Relaxed surfaces of Sr4HfO6 (R-3c)

Miller indices refer to the conventional cell with roughly a = 9.8 Å, c = 12.0 Å. A slab's termination, or an adsorbate's site, needn't be the most stable one. Unless it was free, the lattice is the bulk crystal's, which may come from another functional.

A (10-10) slab (8 Hf, 48 O and 32 Sr atoms), relaxed in r2SCAN:
88
Lattice="9.9247 0 0 0 12.1204 0 0 0 27.1535" pbc="T T F"
O 4.049 0.974 7.893
O 5.876 7.034 7.893
Sr 5.256 2.916 7.958
Sr 4.669 8.976 7.958
O 3.745 4.623 8.214
O 6.179 10.683 8.214
Sr 2.102 0.887 9.239
Hf 4.884 5.922 9.25
Sr 7.823 6.947 9.239
Hf 5.041 11.982 9.25
O 6.563 4.625 9.278
O 3.362 10.685 9.278
O 6.74 1.204 9.447
O 3.185 7.264 9.447
Sr 8.318 3.097 9.533
Sr 1.606 9.157 9.533
Sr 1.963 4.991 9.727
Sr 7.962 11.052 9.727
O 9.371 5.301 10.407
O 0.554 11.361 10.407
O 0.949 2.805 10.571
O 8.976 8.865 10.571
O 3.917 1.096 10.764
O 6.007 7.156 10.764
O 4.212 4.944 11.053
O 5.713 11.004 11.053
O 8.211 2.848 11.882
O 1.714 8.908 11.882
Sr 6.571 4.996 11.972
Sr 3.353 11.056 11.972
Sr 9.916 1.04 12.061
Sr 6.318 1.053 12.099
Hf 9.908 4.089 12.132
Sr 0.008 7.1 12.061
Sr 3.607 7.113 12.099
Hf 0.017 10.149 12.132
Sr 3.284 3.001 12.25
O 1.65 5.281 12.315
Sr 6.641 9.061 12.25
O 8.275 11.342 12.315
O 8.868 5.302 13.368
O 1.056 11.363 13.368
O 5.601 3.229 13.542
O 4.323 9.289 13.542
O 0.639 2.831 13.612
O 9.286 8.891 13.612
O 3.906 0.758 13.786
O 6.019 6.818 13.786
O 6.613 0.779 14.838
O 3.312 6.839 14.838
Sr 8.246 3.059 14.903
Sr 1.678 9.119 14.903
Hf 4.946 1.971 15.021
Hf 4.979 8.031 15.021
Sr 1.355 5.007 15.055
Sr 4.954 5.02 15.092
Sr 4.971 11.08 15.092
Sr 8.569 11.067 15.055
Sr 1.609 1.064 15.182
Sr 8.316 7.124 15.182
O 3.248 3.212 15.272
O 6.676 9.273 15.272
O 9.174 1.116 16.101
O 0.75 7.177 16.101
O 8.88 4.965 16.39
O 1.045 11.025 16.39
O 5.911 3.255 16.582
O 4.014 9.316 16.582
O 4.409 0.759 16.746
O 5.516 6.819 16.746
Sr 6.925 1.069 17.427
Sr 3 7.129 17.427
Sr 3.356 2.963 17.62
Sr 6.569 9.023 17.62
O 1.777 4.856 17.707
O 8.147 10.917 17.707
Hf 9.846 0.139 17.904
O 1.6 1.435 17.876
Sr 7.065 5.173 17.915
Hf 0.078 6.199 17.904
O 8.324 7.495 17.876
Sr 2.86 11.233 17.915
O 8.708 1.438 18.939
O 1.217 7.498 18.939
Sr 0.294 3.144 19.195
Sr 9.631 9.204 19.195
O 9.011 5.087 19.26
O 0.913 11.147 19.26
